Relaxed surfaces of Bi3ScO6 (R-3)

Miller indices refer to the conventional cell with roughly a = 10.1 Å, c = 11.0 Å. A slab's termination, or an adsorbate's site, needn't be the most stable one. Unless it was free, the lattice is the bulk crystal's, which may come from another functional.

A (10-11) slab (12 Bi, 24 O and 4 Sc atoms), relaxed in r2SCAN with the first 15 atoms held:
40
Lattice="6.8852 0 0 -0.6986 6.8497 0 0 0 27.7248" pbc="T T F"
O 5.305 4.884 11.473
Bi 3.946 6.705 12.26
O 1.146 6.303 12.498
O 3.425 1.888 12.619
Sc 1.347 1.491 12.865
O 6.154 1.094 13.11
O 0.849 3.529 13.231
Bi 4.935 3.127 13.469
O 3.576 4.948 14.256
Bi 1.396 5.103 14.558
O 1.531 1.009 14.931
O 4.56 2.584 15.573
Bi 6.27 0.539 15.891
O 6.074 5.25 16.079
Sc 4.091 4.529 16.268
O 4.284 6.224 7.644
Bi 2.247 6.039 7.772
O 2.555 1.17 8.422
O 5.213 3.295 8.971
Bi 0.114 1.326 9.118
Sc 4.814 5.246 9.29
O -0.138 6.074 9.39
O 2.72 4.984 9.581
Bi 3.58 2.321 9.907
O 5.071 0.65 10.275
O 0.994 1.952 10.884
Bi 0.604 4.761 11.061
O 2.179 3.766 16.543
Bi 2.703 1.671 16.563
O 3.611 6.356 17.207
O 0.475 1.435 17.493
Bi 0.125 4.122 18.004
O 4.742 3.77 18.331
O 0.679 5.895 19.071
Bi 3.09 6.208 19.24
Sc 0.711 0.959 19.374
O 2.87 1.286 19.448
O 5.535 0.619 19.786
O 0.062 2.856 19.946
Bi 4.784 2.6 20.119
